Relaxed surfaces of GaTi4C2 (R-3m)

Miller indices refer to the conventional cell with roughly a = 3.1 Å, c = 34.7 Å. A slab's termination, or an adsorbate's site, needn't be the most stable one. Unless it was free, the lattice is the bulk crystal's, which may come from another functional.

A (0001) slab (2 C, 1 Ga and 4 Ti atoms), relaxed in RPBE:
7
Lattice="3.1005 0 0 -1.5502 2.6851 0 0 0 23.8326" pbc="T T F"
Ti 0 0 7.381
C 0 1.79 8.459
Ti 1.55 0.895 9.651
Ga 0 1.79 11.916
Ti 0 0 14.182
C 0 1.79 15.374
Ti 1.55 0.895 16.452

A (0001) slab with N added as an adsorbate (6 C, 3 Ga, 1 N and 12 Ti atoms), relaxed in RPBE with the first 12 atoms held:
22
Lattice="0 5.3702 0 -4.6507 2.6851 0 0 0 23.8326" pbc="T T F"
Ti 0 0 6.131
Ti -1.55 2.685 6.131
Ti -3.1 5.37 6.131
C -3.1 1.79 7.209
C 0 1.79 7.209
C -1.55 4.475 7.209
Ti -1.55 0.895 8.401
Ti -3.1 3.58 8.401
Ti 0 3.58 8.401
Ga -3.1 1.79 10.666
Ga 0 1.79 10.666
Ga -1.55 4.475 10.666
Ti 0 0 12.862
Ti -1.55 2.685 12.98
Ti -3.1 5.37 12.98
C -3.101 1.79 14.123
C 0 1.789 14.123
C -1.55 4.475 14.123
Ti -1.411 0.815 15.291
Ti -3.24 3.5 15.291
Ti 0 3.741 15.291
N 0 0 16.38

A (0001) slab with N added as an adsorbate (6 C, 3 Ga, 1 N and 12 Ti atoms), relaxed in RPBE with the first 12 atoms held:
22
Lattice="0 5.3702 0 -4.6507 2.6851 0 0 0 23.8326" pbc="T T F"
Ti 0 0 6.131
Ti -1.55 2.685 6.131
Ti -3.1 5.37 6.131
C -3.1 1.79 7.209
C 0 1.79 7.209
C -1.55 4.475 7.209
Ti -1.55 0.895 8.401
Ti -3.1 3.58 8.401
Ti 0 3.58 8.401
Ga -3.1 1.79 10.666
Ga 0 1.79 10.666
Ga -1.55 4.475 10.666
Ti -0.048 0.028 12.962
Ti -1.502 2.713 12.962
Ti -3.1 5.315 12.962
C -3.1 1.79 13.894
C 0 1.79 14.237
C -1.55 4.475 14.237
Ti -1.683 0.971 15.245
Ti -3.1 3.427 15.245
Ti -4.518 6.342 15.245
N -3.1 1.79 16.383
